Relaxed structures from a DFT study of H2O adsorbed on hydroxylated MgO(111), with 13.1 bridging OH per nm²

They can include metastable forms and reference structures, such as a clean host or a free molecule. Learned potentials proposed many of the starting structures, and made any amorphous part.

A slab (H26Mg36O49), relaxed in r2SCAN+rVV10 with the first 36 atoms held:
111
Lattice="10.2758 0 0 -5.1379 8.8991 0 0 0 26" pbc="T T F"
H 0.854 1.482 5
H 5.992 1.482 5
H 3.423 2.966 5
H 8.561 2.966 5
H 0.854 4.449 5
H 5.992 4.449 5
H -1.714 5.932 5
H 3.423 5.932 5
H 0.854 7.415 5
H 5.992 7.415 5
H -1.714 8.898 5
H 3.424 8.898 5
O 0.855 1.48 5.954
O 5.993 1.48 5.954
O 3.424 2.963 5.954
O 8.562 2.963 5.954
O 0.855 4.446 5.954
O 5.993 4.446 5.954
O -1.714 5.929 5.954
O 3.424 5.929 5.954
O 0.855 7.412 5.954
O 5.993 7.412 5.954
O -1.714 8.896 5.954
O 3.424 8.896 5.954
Mg 2.567 1.48 7.016
Mg 7.705 1.48 7.016
Mg -0.002 2.963 7.016
Mg 5.136 2.963 7.016
Mg 2.567 4.446 7.016
Mg 7.705 4.446 7.016
Mg -0.002 5.93 7.016
Mg 5.136 5.93 7.016
Mg -2.57 7.413 7.016
Mg 2.567 7.413 7.016
Mg -0.002 8.896 7.016
Mg 5.136 8.896 7.016
O 4.28 1.48 8.235
O 9.418 1.48 8.236
O 1.71 2.964 8.236
O 6.849 2.962 8.235
O -0.858 4.446 8.234
O 4.279 4.447 8.234
O 1.712 5.931 8.236
O 6.85 5.928 8.235
O -0.857 7.413 8.234
O 4.279 7.413 8.234
O -3.426 8.896 8.232
O 1.711 8.896 8.236
Mg 0.863 1.48 9.44
Mg 5.991 1.478 9.448
Mg 3.425 2.966 9.45
Mg 8.56 2.965 9.441
Mg 5.99 4.448 9.444
Mg 0.855 4.45 9.45
Mg -1.711 5.93 9.449
Mg 5.995 7.413 9.444
Mg -1.712 8.895 9.45
Mg 3.42 8.892 9.444
Mg 3.423 5.929 9.45
Mg 0.854 7.412 9.453
O 2.568 1.482 10.659
O 7.709 1.478 10.668
O -0.006 2.965 10.66
O 5.136 2.967 10.654
O 2.565 4.448 10.664
O 7.712 4.434 10.661
O -0.002 5.926 10.658
O 5.136 5.933 10.653
O -2.57 7.413 10.653
O 2.568 7.416 10.666
O -5.136 8.897 10.652
O 0 8.897 10.662
Mg -0.832 1.487 11.825
Mg 4.282 1.482 11.88
Mg 1.721 2.968 11.886
Mg 6.833 2.979 11.864
Mg -0.862 4.433 11.884
Mg 4.284 4.458 11.889
Mg 1.705 5.928 11.891
Mg 6.848 5.936 11.87
Mg -0.861 7.402 11.888
Mg 4.28 7.424 11.872
Mg -3.42 8.897 11.884
Mg 1.705 8.895 11.893
O 0.848 1.488 12.924
O 6.003 1.494 12.942
O 3.43 2.969 12.94
O 0.844 4.44 12.94
O 5.991 4.46 12.935
O -1.716 5.916 12.928
O 3.421 5.955 12.943
O 0.856 7.416 12.944
O 5.985 7.425 12.938
O -1.709 8.898 12.94
O 8.565 0.058 12.958
O 8.519 2.947 13.061
H 8.351 2.17 13.604
H 0.821 1.486 13.877
H 5.914 1.53 13.892
H 3.444 2.976 13.894
H 0.755 4.433 13.89
H 6.13 4.454 13.882
H -1.786 5.832 13.88
H 3.461 5.87 13.892
H -4.22 7.316 13.883
H 0.81 7.38 13.897
H 3.508 8.709 13.877
H -1.728 8.854 13.893
H -2.116 3.899 14.433
O -2.395 4.398 15.248
H -1.959 3.956 15.979

A slab (H26Mg36O49), relaxed in r2SCAN+rVV10 with the first 36 atoms held:
111
Lattice="10.2758 0 0 -5.1379 8.8991 0 0 0 26" pbc="T T F"
H 0.854 1.482 5
H 5.992 1.482 5
H 3.423 2.966 5
H 8.561 2.966 5
H 0.854 4.449 5
H 5.992 4.449 5
H -1.714 5.932 5
H 3.423 5.932 5
H 0.854 7.415 5
H 5.992 7.415 5
H -1.714 8.898 5
H 3.424 8.898 5
O 0.855 1.48 5.954
O 5.993 1.48 5.954
O 3.424 2.963 5.954
O 8.562 2.963 5.954
O 0.855 4.446 5.954
O 5.993 4.446 5.954
O -1.714 5.929 5.954
O 3.424 5.929 5.954
O 0.855 7.412 5.954
O 5.993 7.412 5.954
O -1.714 8.896 5.954
O 3.424 8.896 5.954
Mg 2.567 1.48 7.016
Mg 7.705 1.48 7.016
Mg -0.002 2.963 7.016
Mg 5.136 2.963 7.016
Mg 2.567 4.446 7.016
Mg 7.705 4.446 7.016
Mg -0.002 5.93 7.016
Mg 5.136 5.93 7.016
Mg -2.57 7.413 7.016
Mg 2.567 7.413 7.016
Mg -0.002 8.896 7.016
Mg 5.136 8.896 7.016
O 4.28 1.48 8.234
O 9.417 1.481 8.234
O 1.711 2.964 8.232
O 6.849 2.964 8.236
O -0.859 4.447 8.236
O 4.279 4.446 8.235
O 1.71 5.931 8.236
O 6.849 5.928 8.235
O -0.858 7.412 8.234
O 4.278 7.413 8.233
O -3.426 8.894 8.235
O 1.711 8.897 8.236
Mg 0.856 1.48 9.445
Mg 3.425 2.962 9.45
Mg 8.557 2.959 9.444
Mg 0.862 4.446 9.44
Mg 5.99 4.444 9.448
Mg -1.717 5.931 9.441
Mg 3.424 5.932 9.45
Mg 0.855 7.417 9.45
Mg 5.989 7.414 9.444
Mg -1.712 8.896 9.449
Mg 5.991 1.479 9.453
Mg 3.422 8.896 9.45
O 10.273 0 10.652
O 2.567 1.48 10.653
O 7.704 1.483 10.666
O 0 2.964 10.652
O 5.137 2.964 10.662
O 2.567 4.448 10.659
O 7.708 4.444 10.668
O -0.007 5.931 10.66
O 5.134 5.933 10.653
O -2.564 7.401 10.662
O 2.564 7.415 10.664
O -0.003 8.893 10.659
Mg -0.834 4.453 11.825
Mg 1.708 0.003 11.87
Mg -0.86 1.491 11.872
Mg 4.275 1.47 11.889
Mg 1.716 2.964 11.884
Mg 6.842 2.963 11.893
Mg 4.28 4.449 11.88
Mg 1.719 5.935 11.886
Mg 6.831 5.945 11.864
Mg -0.864 7.399 11.885
Mg 4.282 7.425 11.888
Mg 1.704 8.894 11.891
O 8.557 0.023 12.943
O 0.845 1.492 12.938
O 5.993 1.483 12.945
O 3.427 2.966 12.94
O 0.846 4.455 12.924
O 6.001 4.46 12.942
O 3.429 5.935 12.94
O -4.288 7.427 12.934
O 0.843 7.406 12.94
O -1.719 8.882 12.929
O -1.713 3.024 12.958
O -1.759 5.914 13.062
H -1.92 5.137 13.607
H 0.914 1.384 13.883
H 5.947 1.448 13.897
H 8.638 2.775 13.877
H 3.409 2.923 13.893
H 0.818 4.451 13.877
H 5.913 4.502 13.892
H 3.442 5.942 13.893
H -4.154 7.421 13.881
H 0.755 7.396 13.89
H -1.793 8.797 13.881
H 3.462 8.836 13.892
H -2.143 6.861 14.437
O -2.437 7.354 15.25
H -2.011 6.909 15.986

A slab (H26Mg36O49), relaxed in r2SCAN+rVV10 with the first 36 atoms held:
111
Lattice="10.2758 0 0 -5.1379 8.8991 0 0 0 26" pbc="T T F"
H 0.854 1.482 5
H 5.992 1.482 5
H 3.423 2.966 5
H 8.561 2.966 5
H 0.854 4.449 5
H 5.992 4.449 5
H -1.714 5.932 5
H 3.423 5.932 5
H 0.854 7.415 5
H 5.992 7.415 5
H -1.714 8.898 5
H 3.424 8.898 5
O 0.855 1.48 5.954
O 5.993 1.48 5.954
O 3.424 2.963 5.954
O 8.562 2.963 5.954
O 0.855 4.446 5.954
O 5.993 4.446 5.954
O -1.714 5.929 5.954
O 3.424 5.929 5.954
O 0.855 7.412 5.954
O 5.993 7.412 5.954
O -1.714 8.896 5.954
O 3.424 8.896 5.954
Mg 2.567 1.48 7.016
Mg 7.705 1.48 7.016
Mg -0.002 2.963 7.016
Mg 5.136 2.963 7.016
Mg 2.567 4.446 7.016
Mg 7.705 4.446 7.016
Mg -0.002 5.93 7.016
Mg 5.136 5.93 7.016
Mg -2.57 7.413 7.016
Mg 2.567 7.413 7.016
Mg -0.002 8.896 7.016
Mg 5.136 8.896 7.016
O 4.279 1.48 8.235
O 9.418 1.479 8.236
O 1.71 2.962 8.232
O 6.848 2.964 8.234
O -0.858 4.446 8.235
O 4.281 4.447 8.233
O 1.711 5.931 8.233
O 6.849 5.93 8.235
O -0.857 7.413 8.234
O 4.28 7.414 8.236
O -3.428 8.896 8.236
O 1.711 8.896 8.235
Mg 0.854 1.478 9.439
Mg 5.992 1.482 9.449
Mg 3.425 2.966 9.445
Mg 8.558 2.968 9.444
Mg 0.856 4.449 9.445
Mg -1.713 5.93 9.449
Mg 5.991 7.41 9.448
Mg -1.709 8.895 9.444
Mg 3.422 8.893 9.448
Mg 5.991 4.447 9.451
Mg 3.423 5.929 9.451
Mg 0.856 7.412 9.451
O 2.566 4.444 10.647
O 2.558 1.481 10.657
O 7.705 1.484 10.656
O 0.003 2.956 10.657
O 5.134 2.964 10.659
O 7.706 4.448 10.659
O 0 5.928 10.659
O 5.135 5.931 10.663
O -2.567 7.415 10.656
O 2.569 7.413 10.664
O 0 8.897 10.659
O 5.136 8.896 10.672
Mg 1.737 0 11.85
Mg -0.868 1.504 11.849
Mg 6.856 0 11.878
Mg 4.286 1.488 11.884
Mg 1.706 2.955 11.859
Mg 6.848 2.974 11.889
Mg 4.27 4.439 11.887
Mg -0.854 4.455 11.885
Mg -3.428 5.937 11.877
Mg 1.709 5.917 11.887
Mg -0.848 7.417 11.889
Mg 4.276 7.405 11.892
O 3.429 0.003 12.932
O 6.004 1.482 12.939
O -1.712 2.971 12.931
O 3.407 2.954 12.932
O 0.856 4.427 12.933
O 5.988 4.463 12.941
O -1.718 5.941 12.939
O 3.424 5.929 12.945
O 0.872 7.417 12.941
O 8.595 0.019 12.952
O -4.281 7.452 12.951
O 0.836 1.446 13.061
H 0.427 0.75 13.587
H 3.356 0.085 13.879
H 5.937 1.5 13.89
H -1.607 2.948 13.879
H 3.27 2.959 13.88
H 0.932 4.306 13.88
H 5.968 4.393 13.893
H 3.372 5.839 13.894
H -1.67 5.893 13.891
H 6.057 7.262 13.885
H 0.819 7.364 13.892
H 3.259 8.874 13.884
H 1.331 2.277 14.453
O 1.637 2.798 15.247
H 1.352 2.295 16.013

A slab (H26Mg36O49), relaxed in r2SCAN+rVV10 with the first 36 atoms held:
111
Lattice="10.2758 0 0 -5.1379 8.8991 0 0 0 26" pbc="T T F"
H 0.854 1.482 5
H 5.992 1.482 5
H 3.423 2.966 5
H 8.561 2.966 5
H 0.854 4.449 5
H 5.992 4.449 5
H -1.714 5.932 5
H 3.423 5.932 5
H 0.854 7.415 5
H 5.992 7.415 5
H -1.714 8.898 5
H 3.424 8.898 5
O 0.855 1.48 5.954
O 5.993 1.48 5.954
O 3.424 2.963 5.954
O 8.562 2.963 5.954
O 0.855 4.446 5.954
O 5.993 4.446 5.954
O -1.714 5.929 5.954
O 3.424 5.929 5.954
O 0.855 7.412 5.954
O 5.993 7.412 5.954
O -1.714 8.896 5.954
O 3.424 8.896 5.954
Mg 2.567 1.48 7.016
Mg 7.705 1.48 7.016
Mg -0.002 2.963 7.016
Mg 5.136 2.963 7.016
Mg 2.567 4.446 7.016
Mg 7.705 4.446 7.016
Mg -0.002 5.93 7.016
Mg 5.136 5.93 7.016
Mg -2.57 7.413 7.016
Mg 2.567 7.413 7.016
Mg -0.002 8.896 7.016
Mg 5.136 8.896 7.016
O 4.279 1.48 8.234
O 9.417 1.481 8.232
O 1.71 2.963 8.235
O 6.849 2.964 8.236
O -0.859 4.447 8.236
O 4.28 4.446 8.236
O 1.711 5.93 8.234
O 6.849 5.929 8.236
O -0.858 7.413 8.235
O 4.28 7.412 8.233
O -3.426 8.895 8.233
O 1.711 8.897 8.235
Mg 0.855 1.477 9.445
Mg 5.989 1.476 9.444
Mg 3.423 2.962 9.449
Mg 8.561 2.965 9.439
Mg 0.86 4.448 9.444
Mg 5.991 4.45 9.448
Mg -1.716 5.932 9.448
Mg 0.856 7.412 9.449
Mg 3.425 8.894 9.445
Mg 3.425 5.931 9.451
Mg 5.992 7.414 9.451
Mg -1.716 8.896 9.451
O 5.135 8.898 10.648
O 2.565 1.479 10.659
O 7.71 1.487 10.658
O -0.011 2.963 10.658
O 5.136 2.959 10.656
O 2.568 4.445 10.659
O 7.705 4.447 10.672
O 0.002 5.928 10.656
O 5.138 5.93 10.664
O -2.572 7.411 10.664
O 2.569 7.414 10.659
O -0.001 8.894 10.659
Mg 6.839 2.939 11.85
Mg -0.833 4.443 11.85
Mg 1.701 0.004 11.887
Mg 4.279 1.47 11.889
Mg 9.413 1.488 11.86
Mg 1.717 2.955 11.885
Mg 4.286 4.443 11.877
Mg 1.72 5.925 11.889
Mg 6.845 5.937 11.893
Mg -0.859 7.406 11.878
Mg 4.278 7.425 11.887
Mg 1.715 8.887 11.884
O 8.562 0.016 12.933
O 0.838 1.489 12.933
O 5.995 1.472 12.932
O 3.435 2.961 12.939
O 0.86 4.44 12.932
O 3.44 5.926 12.941
O 0.85 7.401 12.939
O 5.992 7.413 12.946
O -1.719 8.879 12.941
O 6.026 4.425 12.951
O -1.712 5.89 12.951
O 8.542 2.996 13.061
H 8.139 3.693 13.589
H 3.399 0.051 13.893
H 8.634 0.13 13.881
H 0.698 1.484 13.881
H 6.103 1.495 13.879
H 3.369 2.943 13.891
H 0.789 4.36 13.88
H 5.828 4.466 13.884
H 3.389 5.977 13.893
H -1.651 6.082 13.885
H 0.898 7.451 13.891
H 5.94 7.503 13.894
H 9.028 2.158 14.458
O -0.946 1.638 15.254
H -1.224 2.148 16.017
